Relaxed structures: amorphous Nb50La32Zr18 oxide

A learned potential made each cell by melting and quenching, and DFT then relaxed it at 0 K.

A cell of the glass, with its volume free (La10Nb16O67Zr6), relaxed in r2SCAN+rVV10:
99
Lattice="11.2287 0 0 0 11.2287 0 0 0 11.2287" pbc="T T T"
O 2.105 7.673 0.125
O 2.921 4.643 0.223
O 8.256 0.086 0.344
O 8.696 3.87 0.547
O 0.334 5.732 0.547
Nb 8.165 2.005 0.584
O 3.752 1.391 0.742
O 10.156 1.749 0.793
O 3.748 9.82 0.816
Nb 4.847 5.425 0.852
O 6.619 6.02 1.109
O 10.571 10.13 1.449
Nb 0.18 0.511 1.534
O 1.432 2.433 1.506
La 5.838 8.612 1.597
Nb 1.667 6.456 1.687
O 8.13 9.001 1.675
Nb 3.694 0.047 2.013
La 10.694 3.963 1.969
O 7.118 2.148 2.053
O 4.981 4.153 2.115
O 3.704 6.572 2.068
Zr 9.864 7.971 2.125
O 5.67 10.956 2.185
O 9.291 6.149 2.452
O 0.722 7.76 2.554
O 1.866 11.122 2.61
O 1.437 4.998 2.864
La 7.329 4.884 3.192
O 10.851 1.164 3.338
O 4.09 8.923 3.305
Zr 6.344 1.01 3.611
O 6.127 7.049 3.628
O 4.131 1.11 3.688
O 9.218 3.501 3.674
La 2.924 3.42 3.937
Nb 4.37 7.277 4.085
O 9.92 8.97 4.056
O 8.13 0.584 4.315
O 6.2 2.984 4.324
O 3.816 5.437 4.581
La 0.674 10.691 4.668
Zr 9.412 1.969 4.941
O 1.982 1.515 5.432
O 2.84 10.278 5.407
O 5.712 0.07 5.501
O 7.353 8.865 5.538
Nb 3.687 0.727 5.789
O 7.339 4.893 5.783
Nb 9.28 8.687 5.767
O 4.309 2.637 5.913
O 1.89 4.206 5.923
O 3.901 7.631 5.862
O 10.617 0.842 6.151
Nb 6.137 3.452 6.166
O 9.392 6.917 6.156
O 7.73 2.277 6.39
O 10.18 3.572 6.408
Zr 3.066 5.719 6.581
O 10.977 9.41 6.598
Nb 6.736 10.251 6.735
O 8.697 10.203 7.011
O 5.022 4.855 7.145
Zr 9.121 5.084 7.072
O 1.596 6.898 7.216
La 0.931 2.64 7.377
La 2.664 9.05 7.396
O 3.864 0.351 7.577
O 5.589 9.246 7.791
Nb 10.514 10.899 7.979
O 1.028 0.132 8.118
O 5.776 2.663 8.056
O 6.909 0.281 8.218
Zr 7.934 2.112 8.437
O 2.756 4.588 8.443
O 3.984 7.017 8.43
O 9.779 1.381 8.573
O 8.087 4.127 8.555
O 10.13 5.77 8.716
Nb 4.525 3.972 8.816
O 6.899 6.784 8.886
Nb 5.438 7.791 9.238
O 1.148 8.821 9.283
La 1.026 6.368 9.414
O 3.659 9.652 9.541
O 9.772 10.04 9.542
La 5.048 0.432 9.633
O 3.695 2.405 9.644
O 1.02 3.025 9.974
O 7.028 2.053 10.319
O 5.387 4.7 10.283
La 8.394 5.762 10.436
O 6.859 9.194 10.398
Nb 2.18 9.457 10.703
O 4.908 7.361 10.987
Nb 8.599 9.556 11
Nb 2.371 2.861 11.138
O 9.587 7.844 11.223
O 1.389 11.131 11.219

A cell of the glass, with its volume free (La10Nb16O67Zr6), relaxed in r2SCAN+rVV10:
99
Lattice="11.1994 0 0 0 11.1994 0 0 0 11.1994" pbc="T T T"
O 4.938 4.986 0.232
O 7.657 3.233 0.304
O 1.149 9.323 0.359
O 5.536 1.126 0.499
O 7.217 6.305 0.666
Nb 2.796 8.645 0.713
O 3.695 10.354 0.688
O 8.328 8.542 0.793
O 5.212 8.037 0.91
O 8.329 0.952 1.075
Nb 9.089 6.658 1.197
Nb 6.669 2.137 1.502
O 10.154 4.923 1.472
Zr 1.019 4.055 1.551
O 2.133 2.372 1.709
O 2.78 5.082 1.707
La 10.154 10.174 1.779
O 1.364 0.042 2.165
O 10.236 7.731 2.158
O 5.54 3.384 2.377
O 2.731 8.04 2.431
La 6.076 10.116 2.405
La 5.179 5.888 2.489
O 8.55 2.962 3.027
O 8.428 5.962 2.975
Nb 2.42 1.202 3.164
O 6.585 1.24 3.288
Nb 9.555 4.395 3.335
O 8.249 10.056 3.343
O 6.233 7.94 3.415
O 0.283 4.031 3.477
O 10.395 0.581 3.562
O 4.199 0.689 3.555
O 11.123 9.357 3.974
O 3.272 3.065 4.233
Zr 5.302 2.638 4.361
La 9.015 8.04 4.383
O 2.368 10.552 4.483
O 5.793 4.605 4.592
La 8.464 0.914 4.685
O 1.319 1.592 4.688
O 4.192 6.837 4.771
La 1.786 7.823 4.799
O 5.579 9.975 4.801
Nb 0.332 10.976 4.89
O 9.181 4.666 5.213
Nb 5.512 8.036 5.195
O 10.854 6.902 5.339
O 7.186 6.919 5.532
Nb 3.962 10.849 5.537
Nb 1.782 3.521 5.553
O 1.712 5.356 5.738
O 5.047 1.228 6.003
O 7.055 2.764 5.982
Zr 7.191 4.87 6
O 3.743 8.954 6.139
O 10.362 0.275 6.215
O 0.045 3.408 6.231
O 0.897 9.584 6.342
Zr 10.699 5.368 6.566
O 7.832 0.119 6.802
O 8.835 8.673 6.755
O 2.987 0.001 7.116
O 2.748 3.003 7.057
O 5.975 8.258 7.154
O 8.826 5.948 7.5
Zr 6.613 1.403 7.581
O 6.244 5.457 7.588
Nb 7.708 7.565 7.721
O 1.96 7.816 7.894
Nb 1.984 9.684 7.889
La 4.112 7.136 8.234
La 9.492 10.491 8.291
O 0.211 5.138 8.494
O 5.574 11.164 8.516
O 5.623 2.835 8.811
Zr 3.629 2.932 8.838
O 3.813 4.982 9.046
O 0.769 10.531 8.963
O 8.189 1.263 9.225
O 8.161 8.629 9.235
O 3.615 9.484 9.36
O 6.219 7.075 9.495
O 9.178 3.65 9.571
O 3.426 1.081 9.787
La 6.765 4.733 9.837
Nb 10.633 4.785 10.099
Nb 4.716 10.868 10.119
O 2.5 3.386 10.494
O 9.57 6.292 10.516
O 10.286 0.383 10.71
Nb 9.12 1.897 10.741
O 3.048 7.098 10.674
Nb 3.15 5.185 10.945
O 6.295 10.002 10.885
La 1.449 0.747 11.046
Nb 6.727 8.126 10.986
O 0.997 5.341 11.127
O 10.966 2.92 11.194

A cell of the glass, with its volume free (La10Nb16O67Zr6), relaxed in r2SCAN+rVV10:
99
Lattice="11.4734 0 0 0 11.4734 0 0 0 11.4734" pbc="T T T"
Nb 7.707 5.047 0.081
O 0.756 8.599 0.143
O 9.384 8.603 0.084
La 3.469 1.903 0.583
La 0.064 4.062 0.575
O 2.999 10.491 0.83
Zr 8.541 2.051 0.886
O 6.839 6.285 0.994
O 8.997 4.085 1.289
O 10.93 6.431 1.379
La 9.708 10.382 1.391
O 7.359 9.474 1.502
O 5.06 0.629 1.623
O 1.263 2.294 1.555
O 0.554 11.011 1.613
O 3.969 3.738 1.826
O 1.928 5.752 1.957
O 10.172 1.431 2.308
Zr 4.093 10.773 2.559
Nb 0.736 1.002 2.804
O 7.572 2.114 2.799
O 0.018 4.286 2.906
O 5.085 8.882 2.904
Nb 3.131 4.802 3.022
O 2.591 0.667 3.069
Nb 0.154 6.189 3.135
Nb 6.928 9.319 3.264
O 4.569 5.766 3.634
O 0.714 8.123 3.583
O 8.329 10.712 3.628
O 7.635 7.623 3.662
La 9.656 3.395 3.899
O 5.858 11.01 3.965
Nb 7.345 0.921 4.19
O 10.078 6.07 4.223
O 0.339 10.875 4.269
O 1.645 5.644 4.474
O 3.158 9.941 4.518
O 3.209 3.429 4.554
O 0.357 2.018 4.679
O 7.838 4.471 4.843
Nb 1.377 9.353 4.808
La 4.576 7.685 5.001
O 8.839 1.438 5.206
Zr 8.126 6.413 5.167
O 6.052 1.671 5.355
La 5.559 4.069 5.423
O 6.57 9.05 5.623
Zr 1.906 2.694 5.822
O 2.311 7.873 5.828
O 6.289 6.288 6.028
La 10.577 0.181 6.239
La 4.793 11.2 6.202
O 3.766 5.703 6.254
O 2.757 0.965 6.412
Nb 1.898 6.052 6.386
O 0.396 9.517 6.497
O 0.071 6.822 6.67
O 9.32 9.751 6.682
O 1.016 4.308 6.766
O 8.877 7.353 6.836
Nb 10.58 8.244 7.3
Nb 7.529 9.11 7.312
O 6.773 10.873 7.53
O 4.394 8.951 7.553
O 5.498 3.945 7.797
O 0.708 0.717 7.985
O 2.648 2.946 7.995
La 4.975 6.274 8.348
O 2.359 5.96 8.355
O 6.751 7.814 8.415
O 4.062 0.051 8.477
Nb 2.561 1.166 8.527
O 9.568 0.69 8.637
O 7.122 1.846 8.811
O 0.077 2.99 9.092
Nb 1.357 4.443 9.098
O 10.886 8.206 9.074
O 8.344 9.627 9.147
Nb 4.281 9.528 9.313
Nb 6.009 3.153 9.435
Zr 7.573 11.418 9.462
Nb 11.008 1.189 9.661
O 2.413 9.789 9.692
O 4.473 2.313 9.952
O 6.348 5.065 10.019
O 0.15 5.561 10.091
O 4.625 7.917 10.139
O 5.867 10.33 10.12
O 1.816 0.945 10.306
O 2.185 3.895 10.603
O 8.901 6.126 10.626
O 11.158 11.006 10.669
Zr 10.725 7.305 10.946
La 7.133 8.249 10.879
O 10.209 2.184 11.121
O 7.122 3.054 11.264
Nb 1.425 10.255 11.272
O 8.254 0.27 11.432

A cell of the glass, with its volume free (La11Nb17O69Zr5), relaxed in r2SCAN+rVV10:
102
Lattice="11.5124 0 0 0 11.5124 0 0 0 11.5124" pbc="T T T"
Nb 9.778 0.462 0.128
Nb 2.929 2.066 0.087
La 6.063 7.408 0.222
O 3.977 5.995 0.349
Zr 0.538 9.101 0.477
O 10.081 9.988 0.493
O 4.118 0.796 0.769
Nb 6.221 0.142 0.913
O 7.068 5.475 1.022
O 5.422 9.907 0.951
La 9.347 5.81 1.348
O 8.003 11.209 1.424
O 6.56 2.03 1.542
O 1.75 1.821 1.582
O 1.692 5.829 1.582
O 10.949 7.765 1.581
O 0.689 10.857 1.669
O 10.325 1.345 1.755
O 1.929 8.503 1.95
La 3.329 10.384 2.126
Zr 3.659 5.966 2.423
Nb 0.414 0.918 2.688
O 5.288 7.077 2.679
O 9.116 3.754 2.843
La 9.115 9.502 2.907
O 8.465 7.28 2.967
O 5.587 0.091 3.096
Zr 0.743 7.226 3.079
O 4.263 4.259 3.31
O 11.179 5.46 3.302
La 7.289 2.289 3.612
O 0.299 2.488 3.869
O 2.575 6.76 3.933
O 1.647 11.34 4.026
O 10.477 11.368 3.976
Nb 10.51 3.869 4.071
Zr 6.892 6.953 4.086
O 11.378 8.796 4.097
O 6.953 9.055 4.194
O 4.169 9.56 4.17
O 6.936 4.822 4.374
Nb 5.716 10.561 4.647
O 7.651 0.102 4.884
Nb 4.995 4.44 5.038
O 9.301 2.166 5.065
Nb 0.558 10.285 5.125
O 5.198 6.251 5.509
Nb 9.353 0.374 5.641
O 6.04 2.943 5.692
O 10.088 4.573 5.704
La 3.599 7.947 5.784
O 9.332 9.71 5.792
O 4.938 0.168 5.893
O 8.044 6.874 5.901
O 3.619 4.029 6.248
O 1.662 9.299 6.206
O 11.345 0.047 6.34
O 5.539 9.063 6.631
La 8.142 4.383 6.774
Nb 9.169 8.114 6.777
O 2.229 6.276 6.892
O 10.896 7.655 6.903
O 9.216 0.793 7.512
La 4.881 1.877 7.464
O 1.315 3.126 7.505
Nb 2.295 4.637 7.823
O 6.654 11.272 8.01
La 0.044 1.361 8.348
O 9.174 5.934 8.261
Nb 5.413 9.845 8.32
La 1.17 7.86 8.403
O 6.926 2.691 8.495
O 10.016 3.297 8.509
O 8.608 8.683 8.483
O 3.43 9.133 8.622
O 3.816 3.717 8.711
O 1.117 10.627 8.661
O 4.281 11.483 8.812
O 0.591 5.376 8.886
Zr 7.819 0.98 9.054
Nb 10.206 4.902 9.375
O 2.85 5.889 9.468
Nb 2.677 10.714 9.561
O 6.084 8.852 9.663
O 2.361 1.226 10.04
O 5.89 5.445 9.954
O 10.962 8.605 10.038
O 8.773 10.881 10.092
Nb 4.242 4.796 10.295
Nb 9.185 9.041 10.279
O 11.235 0.682 10.612
O 6.402 0.653 10.663
O 8.96 4.644 10.741
O 8.765 1.812 10.799
O 1.536 7.568 10.865
O 2.222 3.887 11.095
O 11.187 5.434 11.221
Nb 1.489 5.732 11.209
O 4.596 3.171 11.283
La 7.049 3.499 11.298
O 2.364 10.091 11.27
O 8.38 7.876 11.464

A cell of the glass, with its volume free (La10Nb16O67Zr6), relaxed in r2SCAN+rVV10:
99
Lattice="11.2539 0 0 0 11.2539 0 0 0 11.2539" pbc="T T T"
Zr 10.35 11.139 0.338
O 5.522 7.285 0.424
Nb 0.067 2.867 0.65
La 7.954 8.251 0.665
La 1.276 8.264 1.021
O 9.635 3.77 1.105
Nb 7.778 4.111 1.23
O 1.557 3.612 1.34
O 5.674 4.391 1.301
O 8.096 5.959 1.262
O 3.395 9.436 1.255
O 8.6 10.738 1.306
Nb 6.894 0.35 1.473
Nb 4.608 6.139 1.55
O 0.369 10.275 1.549
O 6.083 9.805 1.595
O 7.213 2.251 1.665
O 2.863 6.686 1.724
O 10.697 1.451 1.758
O 0.233 6.417 2.023
O 4.928 0.834 2.109
Nb 4.137 10.401 2.664
Zr 1.583 5.157 2.847
O 8.25 8.168 2.923
O 5.278 6.878 3.245
La 5.131 2.873 3.303
O 7.467 4.285 3.308
O 3.713 4.782 3.254
La 9.576 6.116 3.31
O 1.227 8.773 3.546
O 2.737 11.163 3.518
O 7.085 0.516 3.628
O 0.107 4.189 3.682
La 0.445 11.093 3.691
O 4.884 9.451 4.101
Zr 6.716 8.146 4.206
O 1.985 6.341 4.565
O 3.373 2.315 4.708
Zr 3.985 6.2 4.906
O 7.651 6.59 5.092
O 10.586 7.258 5.134
O 9.548 0.452 5.2
Nb 7.473 4.37 5.244
Nb 0.99 8.13 5.248
O 9.293 4.821 5.307
Nb 7.541 0.354 5.382
O 5.551 4.827 5.398
O 7.169 9.73 5.458
O 7.773 2.547 5.554
La 10.608 2.963 5.554
O 1.043 1.169 5.78
O 5.365 7.499 5.847
O 0.3 9.847 5.755
O 5.829 0.773 6.238
O 2.762 8.275 6.199
Nb 2.575 2.172 6.323
O 1.51 3.751 6.482
La 4.675 9.739 6.545
O 3.78 5.997 7.002
La 9.264 6.689 7.045
Zr 10.373 11.046 7.044
O 4.345 2.928 7.117
O 7.424 4.834 7.256
Nb 5.897 6.092 7.319
O 0.729 7.521 7.424
O 8.261 11.121 7.441
O 3.268 0.586 7.515
O 10.329 1.73 7.65
O 10.373 4.528 7.642
O 9.875 9.116 7.808
O 6.981 7.367 7.912
Nb 5.136 1.575 8.047
Nb 2.579 7.263 8.046
O 6.929 1.858 8.548
Zr 0.907 4.188 8.478
O 4.064 8.338 8.546
O 1.94 2.432 8.635
O 0.629 10.63 8.568
O 5.555 10.879 8.589
La 8.91 3.124 8.896
O 2.094 5.664 8.95
O 5.391 5.315 9.024
Nb 11.026 8.413 9.145
Nb 7.523 11.129 9.211
Nb 1.821 0.641 9.271
O 10.132 6.868 9.378
O 1.638 8.177 9.746
O 4.629 2.51 9.789
O 7.359 9.431 9.936
O 9.043 0.705 10.03
O 11.048 3.59 10.128
O 3.109 11.124 10.231
Nb 5.196 4.143 10.448
La 4.816 9.494 10.526
O 7.244 3.933 10.629
O 0.613 1.195 10.751
O 10.359 9.187 10.81
O 6.444 0.446 10.929
O 3.786 5.005 11.225

A cell of the glass, with its volume free (La10Nb16O67Zr6), relaxed in r2SCAN+rVV10:
99
Lattice="11.3838 0 0 0 11.3838 0 0 0 11.3838" pbc="T T T"
Nb 9.572 10.389 0.087
Nb 6.124 4.209 0.235
La 5.056 0.544 0.287
Nb 11.358 3.728 0.715
O 4.254 3.781 0.694
O 3.341 6.983 0.697
O 2.495 0.07 0.837
O 9.56 3.021 0.816
O 8.428 0.296 0.949
O 6.652 2.423 0.915
O 1.731 4.741 0.92
O 0.718 7.442 0.984
O 11.167 11.143 0.954
O 5.852 7.933 1.123
O 8.919 9.15 1.323
O 7.068 5.216 1.403
O 4.133 9.654 1.407
O 0.741 2.407 1.735
O 10.63 5.192 1.951
Nb 2.018 6.976 2.241
O 6.249 10.768 2.336
O 4.063 1.142 2.608
La 2.864 3.249 2.565
Nb 5.595 8.947 2.714
Nb 3.081 10.962 2.712
Zr 8.192 10.637 2.833
O 3.069 5.565 3.083
O 2.469 8.553 3.127
La 7.548 3.102 3.277
O 7.386 8.651 3.332
O 8.696 1.134 3.376
O 1.63 0.097 3.629
La 10.95 1.317 3.725
Nb 10.77 5.032 3.799
O 9.746 3.489 4.042
O 0.883 6.5 4.014
O 9.934 10.277 3.978
O 5.088 7.773 4.096
O 4.288 10.183 4.055
O 0.975 3.883 4.186
O 6.61 4.949 4.628
O 9.703 6.18 4.848
O 6.243 2.203 5.015
O 3.761 3.772 5.069
Zr 2.409 5.216 5.101
La 7.345 7.083 5.117
Nb 3.389 8.538 5.14
O 7.492 10.727 5.068
Nb 9.223 10.511 5.731
O 3.419 6.801 5.789
O 1.715 8.936 5.941
La 5.304 0.252 6.007
O 10.613 0.521 5.962
Zr 5.631 3.855 6.014
La 11.295 7.432 6.349
O 9.345 8.76 6.331
O 4.268 9.379 6.499
O 1.226 5.423 6.767
O 7.647 4.031 7.029
O 6.364 7.674 7.154
O 3.146 0.39 7.431
O 4.857 2.384 7.411
O 5.179 5.219 7.579
O 8.771 11.309 7.58
O 1.358 2.594 7.805
O 6.198 10.534 7.893
O 10.283 5.005 8.101
La 10.816 1.215 8.197
La 2.703 9.544 8.25
Nb 3.275 2.044 8.353
Nb 8.529 4.444 8.53
Zr 0.956 4.476 8.531
Nb 5.708 6.709 8.532
O 0.633 8.096 8.512
Nb 7.595 10.815 8.963
O 9.185 2.682 9.061
O 7.584 6.075 9.064
O 2.937 4.03 9.184
O 3.902 7.433 9.296
O 1.209 0.043 9.474
O 1.436 5.974 9.942
O 9.471 0.396 10.043
O 6.84 0.792 10.033
O 3.76 1.542 10.014
O 6.131 8.012 10.099
O 8.3 9.45 10.119
O 7.404 3.797 10.236
O 4.496 10.081 10.232
O 0.191 3.449 10.281
Nb 0.346 7.54 10.343
O 5.257 5.48 10.452
O 10.113 6.755 10.474
O 11.03 9.397 10.589
O 2.158 9.015 10.689
Zr 3.204 5.211 10.827
Zr 8.378 2.008 10.924
Nb 4.466 8.417 11.027
Nb 1.226 10.634 11.12
La 7.926 7.277 11.358
